Relaxed point defects in Pr2CuGa3 (P3m1)

Each is one defect in a periodic cell, named by the atoms that it adds and removes. Nearby atoms may have rearranged, and its site needn't be the most stable one. Unless it was free, the lattice is the bulk crystal's, which may come from another functional.

One Pr vacancy (Cu9Ga27Pr17), relaxed in PBEsol:
53
Lattice="6.5487 -3.7809 -7.7507 0 7.5618 -7.7507 6.5487 3.7809 7.7507" pbc="T T T"
Pr 6.549 3.781 -15.428
Ga 6.549 1.385 -10.271
Ga 4.474 4.979 -10.271
Ga 8.623 4.979 -10.271
Ga 6.549 -1.23 -9.66
Ga 2.209 6.286 -9.66
Ga 10.888 6.286 -9.66
Ga 4.343 2.508 -9.533
Ga 8.754 2.508 -9.533
Ga 6.549 6.327 -9.533
Pr 4.417 -0.049 -7.752
Pr 8.68 -0.049 -7.752
Pr 6.549 3.781 -7.844
Pr 2.166 3.85 -7.752
Pr 10.932 3.85 -7.752
Pr 4.297 7.542 -7.752
Pr 8.8 7.542 -7.752
Cu 4.37 2.523 -6.137
Cu 8.727 2.523 -6.137
Cu 6.549 6.296 -6.137
Cu 6.549 -1.242 -5.937
Cu 2.199 6.292 -5.937
Cu 10.899 6.292 -5.937
Ga 6.549 1.299 -5.846
Ga 4.399 5.022 -5.846
Ga 8.698 5.022 -5.846
Pr 4.358 0.055 -4.096
Pr 8.739 0.055 -4.096
Pr 2.227 3.747 -4.096
Pr 10.871 3.747 -4.096
Pr 6.549 3.781 -4.069
Pr 4.417 7.541 -4.096
Pr 8.68 7.541 -4.096
Ga 2.152 1.242 -2.295
Ga 10.946 1.242 -2.295
Ga 6.549 8.858 -2.295
Ga 6.549 1.265 -2.238
Ga 4.37 5.039 -2.238
Ga 8.727 5.039 -2.238
Ga 4.349 2.511 -1.801
Ga 8.748 2.511 -1.801
Ga 6.549 6.321 -1.801
Pr 6.549 3.781 -0.013
Cu 4.36 2.517 1.711
Cu 8.737 2.517 1.711
Cu 6.549 6.308 1.711
Ga 6.549 1.239 1.831
Ga 4.347 5.052 1.831
Ga 8.75 5.052 1.831
Ga 2.08 1.201 2.119
Ga 11.018 1.201 2.119
Ga 6.549 8.941 2.119
Pr 6.549 3.781 3.613

One Cu vacancy (Cu8Ga27Pr18), relaxed in PBEsol:
53
Lattice="6.5487 -3.7809 -7.7507 0 7.5618 -7.7507 6.5487 3.7809 7.7507" pbc="T T T"
Pr 6.549 3.787 -11.853
Ga 6.549 1.261 -10.036
Ga 4.357 5.036 -10.013
Ga 8.741 5.036 -10.013
Ga 6.549 -1.26 -9.675
Ga 4.372 2.508 -9.574
Ga 8.726 2.508 -9.574
Ga 2.175 6.313 -9.574
Ga 6.549 6.302 -9.624
Ga 10.922 6.313 -9.574
Pr 6.549 3.796 -7.763
Pr 4.379 7.554 -7.763
Pr 8.719 7.554 -7.763
Pr 6.549 -3.706 -7.744
Pr 4.43 -0.037 -7.744
Pr 8.667 -0.037 -7.744
Pr 2.183 3.781 -7.749
Pr 10.914 3.781 -7.749
Cu 4.362 2.518 -6.043
Cu 8.735 2.518 -6.043
Cu 2.179 6.3 -6.043
Cu 6.549 6.302 -6.029
Cu 10.919 6.3 -6.043
Ga 4.368 5.043 -5.863
Ga 8.729 5.043 -5.863
Ga 6.549 1.357 -5.839
Pr 4.371 -0.003 -4.103
Pr 8.726 -0.003 -4.103
Pr 2.173 3.775 -4.117
Pr 6.549 3.82 -4.064
Pr 10.924 3.775 -4.117
Pr 4.399 7.542 -4.064
Pr 8.698 7.542 -4.064
Ga 2.184 1.26 -2.286
Ga 6.549 1.271 -2.262
Ga 10.914 1.26 -2.286
Ga 4.348 5.031 -2.248
Ga 8.749 5.031 -2.248
Ga 6.549 8.843 -2.248
Ga 4.352 2.522 -1.823
Ga 8.745 2.522 -1.823
Ga 6.549 6.302 -1.829
Pr 6.549 3.78 0.001
Cu 4.365 2.525 1.707
Cu 8.732 2.525 1.707
Cu 6.549 6.302 1.675
Ga 2.267 1.212 1.912
Ga 10.831 1.212 1.912
Ga 6.549 1.257 1.888
Ga 4.35 5.032 1.865
Ga 8.748 5.032 1.865
Ga 6.549 8.841 1.865
Pr 6.549 3.792 3.634

One Ga vacancy (Cu9Ga26Pr18), relaxed in PBEsol:
53
Lattice="6.5487 -3.7809 -7.7507 0 7.5618 -7.7507 6.5487 3.7809 7.7507" pbc="T T T"
Pr 6.549 3.837 -11.818
Ga 6.549 1.275 -10.006
Ga 4.405 5.064 -9.892
Ga 8.692 5.064 -9.892
Ga 6.549 -1.26 -9.569
Ga 4.35 2.532 -9.613
Ga 8.748 2.532 -9.613
Ga 2.185 6.282 -9.613
Ga 10.912 6.282 -9.613
Pr 6.549 3.829 -7.788
Pr 4.408 7.538 -7.788
Pr 8.69 7.538 -7.788
Cu 6.549 -1.26 -6.121
Cu 4.374 2.519 -6.033
Cu 8.724 2.519 -6.033
Cu 2.186 6.309 -6.033
Cu 10.912 6.309 -6.033
Ga 6.549 1.254 -5.926
Ga 4.364 5.04 -5.864
Ga 8.733 5.04 -5.864
Cu 6.549 6.302 -5.858
Pr 4.415 -0.028 -4.067
Pr 8.683 -0.028 -4.067
Pr 6.549 3.724 -4.112
Pr 2.183 3.781 -4.092
Pr 10.914 3.781 -4.092
Pr 4.316 7.59 -4.112
Pr 8.781 7.59 -4.112
Ga 2.195 1.253 -2.256
Ga 10.902 1.253 -2.256
Ga 4.37 5.044 -2.288
Ga 8.728 5.044 -2.288
Ga 6.549 8.817 -2.288
Ga 6.549 1.215 -2.141
Ga 4.384 2.528 -1.862
Ga 8.714 2.528 -1.862
Ga 6.549 6.302 -1.889
Pr 2.207 3.795 -0.004
Pr 6.549 3.803 0.006
Pr 10.89 3.795 -0.004
Pr 4.385 7.551 0.006
Pr 8.713 7.551 0.006
Pr 6.549 11.315 -0.004
Cu 4.361 2.515 1.717
Cu 8.737 2.515 1.717
Ga 2.178 1.263 1.824
Ga 10.92 1.263 1.824
Cu 6.549 6.302 1.762
Ga 6.549 1.262 1.887
Ga 4.348 5.031 1.937
Ga 8.749 5.031 1.937
Ga 6.549 8.843 1.937
Pr 6.549 3.781 3.658
